Relaxed surfaces of PbSe (I41/amd)

Miller indices refer to the conventional cell with roughly a = 4.3 Å, c = 73.5 Å. A slab's termination, or an adsorbate's site, needn't be the most stable one. Unless it was free, the lattice is the bulk crystal's, which may come from another functional.

A (001) slab (12 Pb and 12 Se atoms), relaxed in r2SCAN+rVV10 with the first 16 atoms held:
24
Lattice="4.3438 0 0 0 4.3438 0 0 0 48.034" pbc="T T F"
Pb 0 1.086 13.332
Se 2.172 3.258 13.354
Se 0 1.086 16.29
Pb 2.172 3.258 16.312
Pb 0 1.086 19.516
Se 2.172 3.258 19.544
Se 0 1.086 22.403
Pb 2.172 3.258 22.434
Se 2.172 1.086 25.631
Pb 0 3.258 25.6
Pb 2.172 1.086 28.518
Se 0 3.258 28.49
Se 2.172 1.086 31.744
Pb 0 3.258 31.722
Pb 2.172 1.086 34.702
Se 0 3.258 34.68
Pb 0 1.086 7.245
Se 2.172 3.258 7.216
Se 0 1.086 10.112
Pb 2.172 3.258 10.11
Se 2.172 1.086 37.922
Pb 0 3.258 37.924
Pb 2.172 1.086 40.789
Se 0 3.258 40.818
